Relaxed structures: R-3m NaHF2(01-12) on Fd-3m Si(111)

4 cells of NaHF2(01-12) on 5 of Si(111), with [2-1-10] along [1-21]; the film is strained by −1.0% and −3.4% in the plane and +4.0% along its normal. The learned potential PET-MAD placed the film on the substrate, for up to three pairs of terminations. DFT then relaxed up to 6 Å on each side of the interface, with the rest of the substrate held and the rest of the film rigid, and the same atoms of each slab alone.

The interface (56 F, 33 H, 28 Na and 80 Si atoms), relaxed in r2SCAN+rVV10:
197
Lattice="0 6.6516 0 -9.6007 -3.3258 0 0 0 60.48" pbc="T T F"
H -9.589 -3.32 7.854
H -7.669 0.006 7.854
H -3.829 0.006 7.854
H -5.749 3.332 7.854
H -1.909 3.332 7.854
Si -9.592 -3.322 9.348
Si -7.672 0.004 9.348
Si -3.832 0.004 9.348
Si -5.752 3.33 9.348
Si -1.911 3.33 9.348
Si -7.673 -2.215 10.104
Si -9.593 1.111 10.104
Si -5.753 1.111 10.104
Si -1.913 1.111 10.104
Si -3.833 4.437 10.104
Si -7.671 -2.214 12.453
Si -9.591 1.112 12.453
Si -5.751 1.112 12.453
Si -1.911 1.112 12.453
Si -3.831 4.438 12.453
Si -9.591 -1.106 13.233
Si -5.751 -1.106 13.233
Si -7.671 2.22 13.233
Si -3.831 2.22 13.233
Si -1.911 5.546 13.233
Si -5.76 -1.109 15.58
Si -7.681 2.217 15.58
Si -3.84 2.217 15.58
Si 0 2.217 15.58
Si -1.92 5.543 15.58
Si -7.681 0 16.363
Si -3.84 0 16.363
Si 0 0 16.363
Si -5.76 3.326 16.363
Si -1.92 3.326 16.363
Si -7.681 0 18.715
Si -3.84 0 18.715
Si 0 0 18.715
Si -5.76 3.326 18.715
Si -1.92 3.326 18.715
Si -7.681 -2.217 19.499
Si -5.76 1.109 19.499
Si -1.92 1.109 19.499
Si -3.84 4.434 19.499
Si 0 4.434 19.499
Si -7.681 -2.217 21.851
Si -5.76 1.109 21.851
Si -1.92 1.109 21.851
Si -3.84 4.434 21.851
Si 0 4.434 21.851
Si -5.76 -1.109 22.635
Si -7.681 2.217 22.635
Si -3.84 2.217 22.635
Si 0 2.217 22.635
Si -1.92 5.543 22.635
Si -5.76 -1.109 24.986
Si -7.681 2.217 24.986
Si -3.84 2.217 24.986
Si 0 2.217 24.986
Si -1.92 5.543 24.986
Si -7.681 0 25.77
Si -3.84 0 25.77
Si 0 0 25.77
Si -5.76 3.326 25.77
Si -1.92 3.326 25.77
Si -7.699 0.01 28.125
Si -3.849 0.006 28.128
Si -0.011 -0.001 28.127
Si -5.766 3.336 28.134
Si -1.918 3.32 28.123
Si -7.689 -2.203 28.896
Si -5.779 1.11 28.899
Si -1.927 1.105 28.917
Si -3.833 4.44 28.9
Si -0.017 4.441 28.931
Si -7.764 -2.156 31.26
Si -5.791 1.073 31.263
Si -1.85 1.147 31.272
Si -0.017 4.322 31.298
Si -3.862 4.439 31.272
Si -7.726 2.245 31.924
Si -3.849 2.189 31.945
Si -5.795 -1.142 31.992
Si -1.904 5.557 31.969
Si -0.013 2.188 32.305
H -3.933 2.219 33.436
F -7.768 2.353 33.577
F -1.921 5.611 33.67
H -0.84 6.08 34.799
Na -8.816 -1.407 35.159
F -7.104 -0.076 35.163
F -2.413 2.995 35.166
Na -4.132 4.34 35.222
H -6.108 -0.257 35.453
Na -3.824 1.389 35.52
F -0.323 6.49 35.489
H -1.41 3.328 35.571
Na -7.529 2.02 35.72
F -4.96 -0.421 35.835
F -5.483 2.776 35.962
F -0.39 3.593 35.985
F -8.277 -2.03 37.327
F -3.444 4.558 37.533
F -3.427 1.27 37.698
F -8.207 1.513 37.762
H -7.301 -2.027 37.978
Na -4.822 -0.425 38.116
Na -9.582 -0.221 38.12
Na -4.892 2.953 38.104
H -2.481 4.617 38.096
Na -0.115 6.378 38.119
H -2.433 1.373 38.196
H -7.207 1.372 38.285
F -6.387 -2.022 38.611
F -6.199 1.233 38.736
F -1.395 1.444 38.671
F -1.498 4.719 38.689
F -9.225 -0.344 40.353
F -4.424 -0.344 40.353
F -9.225 2.982 40.353
F -4.424 2.982 40.353
Na -5.843 -1.955 40.907
H -8.242 -0.293 40.908
H -3.442 -0.293 40.908
Na -5.843 1.371 40.907
Na -1.042 1.371 40.907
H -8.242 3.032 40.908
H -3.442 3.032 40.908
Na -1.042 4.697 40.907
F -7.262 -0.237 41.463
F -2.462 -0.237 41.463
F -7.262 3.088 41.463
F -2.462 3.088 41.463
F -5.522 1.319 43.138
F -0.721 1.319 43.138
F -5.522 4.645 43.138
F -0.721 4.645 43.138
H -9.34 -1.956 43.693
Na -6.94 -0.292 43.692
Na -2.14 -0.292 43.692
H -9.34 1.369 43.693
H -4.539 1.369 43.693
Na -6.94 3.034 43.692
Na -2.14 3.034 43.692
H -4.539 4.695 43.693
F -8.36 -1.9 44.248
F -8.36 1.426 44.248
F -3.559 1.426 44.248
F -3.559 4.751 44.248
F -6.619 -0.344 45.924
F -1.819 -0.344 45.924
F -6.619 2.982 45.924
F -1.819 2.982 45.924
Na -8.038 -1.955 46.478
H -5.637 -0.293 46.479
Na -8.038 1.371 46.478
Na -3.237 1.371 46.478
H -5.637 3.032 46.479
H -0.837 3.032 46.479
Na -3.237 4.697 46.478
H -0.837 6.358 46.479
F -9.457 -0.237 47.034
F -4.657 -0.237 47.034
F -9.457 3.089 47.034
F -4.657 3.088 47.034
F -7.636 -1.927 48.703
F -7.636 1.398 48.703
F -2.836 1.398 48.703
F -2.836 4.724 48.703
H -6.646 -1.927 49.248
H -6.646 1.399 49.248
H -1.845 1.399 49.248
H -1.845 4.725 49.248
Na -9.039 -0.265 49.29
Na -4.239 -0.265 49.29
Na -9.039 3.061 49.29
Na -4.239 3.061 49.29
F -5.663 -1.926 49.802
F -5.663 1.4 49.802
F -0.863 1.4 49.802
F -0.863 4.726 49.802
F -8.698 -0.262 51.571
F -3.897 -0.262 51.571
F -8.698 3.063 51.571
F -3.897 3.063 51.571
Na -5.338 1.401 52.022
Na -0.537 1.401 52.022
Na -5.338 4.726 52.022
Na -0.537 4.726 52.022
H -7.639 -0.263 52.107
H -2.839 -0.263 52.107
H -7.639 3.063 52.107
H -2.839 3.063 52.107
F -6.669 -0.262 52.59
F -1.868 -0.262 52.59
F -6.669 3.064 52.59
F -1.868 3.064 52.59

The strained slab of R-3m NaHF2(01-12) alone (56 F, 28 H and 28 Na atoms), relaxed in r2SCAN+rVV10:
112
Lattice="0 6.6516 0 -9.6007 -3.3258 0 0 0 32" pbc="T T F"
F -7.26 -0.329 7.109
F -2.46 -0.327 7.109
F -7.26 2.996 7.109
F -2.46 2.999 7.109
H -6.298 -0.328 7.593
H -1.497 -0.328 7.593
H -6.298 2.998 7.593
H -1.497 2.999 7.593
Na -8.605 -1.992 7.681
Na -8.605 1.334 7.681
Na -3.804 1.336 7.681
Na -3.804 4.662 7.681
F -5.23 -0.327 8.136
F -5.23 2.999 8.135
F -0.429 2.997 8.136
F -0.429 6.322 8.136
F -8.262 -1.993 9.893
F -8.262 1.333 9.892
F -3.461 1.335 9.892
F -3.461 4.661 9.892
H -7.272 -1.991 10.447
Na -4.882 -0.327 10.408
H -7.272 1.335 10.447
H -2.472 1.334 10.447
Na -4.882 2.999 10.408
Na -0.082 2.997 10.408
H -2.472 4.66 10.447
Na -0.082 6.323 10.408
F -6.283 -1.989 10.988
F -6.283 1.337 10.988
F -1.482 1.335 10.988
F -1.482 4.661 10.988
F -9.261 -0.352 12.658
F -4.461 -0.352 12.658
F -9.261 2.974 12.658
F -4.461 2.974 12.658
Na -5.879 -1.963 13.211
H -8.279 -0.302 13.212
H -3.479 -0.302 13.212
Na -5.879 1.363 13.211
Na -1.079 1.363 13.211
H -8.279 3.024 13.212
H -3.479 3.024 13.212
Na -1.079 4.689 13.211
F -7.299 -0.246 13.767
F -2.498 -0.245 13.767
F -7.299 3.08 13.767
F -2.498 3.08 13.767
F -5.558 1.311 15.443
F -0.758 1.311 15.443
F -5.558 4.636 15.443
F -0.758 4.636 15.443
H -9.377 -1.965 15.998
Na -6.977 -0.3 15.997
Na -2.176 -0.3 15.997
H -9.377 1.361 15.998
H -4.576 1.361 15.998
Na -6.977 3.026 15.997
Na -2.176 3.026 15.997
H -4.576 4.687 15.998
F -8.396 -1.908 16.553
F -8.396 1.417 16.553
F -3.596 1.417 16.553
F -3.596 4.743 16.553
F -6.656 -0.352 18.229
F -1.855 -0.352 18.229
F -6.656 2.974 18.229
F -1.855 2.974 18.229
Na -8.074 -1.963 18.782
H -5.674 -0.302 18.784
H -0.873 -0.302 18.784
Na -8.074 1.363 18.782
Na -3.274 1.363 18.782
H -5.674 3.024 18.784
H -0.873 3.024 18.784
Na -3.274 4.689 18.782
F -9.494 -0.246 19.338
F -4.693 -0.245 19.338
F -9.494 3.08 19.338
F -4.693 3.08 19.338
F -7.673 -1.936 21.008
F -7.673 1.39 21.008
F -2.872 1.39 21.008
F -2.872 4.716 21.008
H -6.683 -1.935 21.553
Na -9.076 -0.273 21.595
Na -4.276 -0.273 21.595
H -6.683 1.391 21.553
H -1.882 1.391 21.553
Na -9.076 3.053 21.595
Na -4.276 3.053 21.595
H -1.882 4.717 21.553
F -5.7 -1.934 22.107
F -5.7 1.392 22.107
F -0.899 1.392 22.107
F -0.899 4.718 22.107
F -8.734 -0.271 23.875
F -3.934 -0.271 23.875
F -8.734 3.055 23.875
F -3.934 3.055 23.875
Na -5.374 1.392 24.327
Na -0.574 1.392 24.327
Na -5.374 4.718 24.327
Na -0.574 4.718 24.327
H -7.676 -0.271 24.412
H -2.876 -0.271 24.412
H -7.676 3.055 24.412
H -2.876 3.055 24.412
F -6.706 -0.27 24.895
F -1.905 -0.27 24.895
F -6.706 3.056 24.895
F -1.905 3.056 24.895
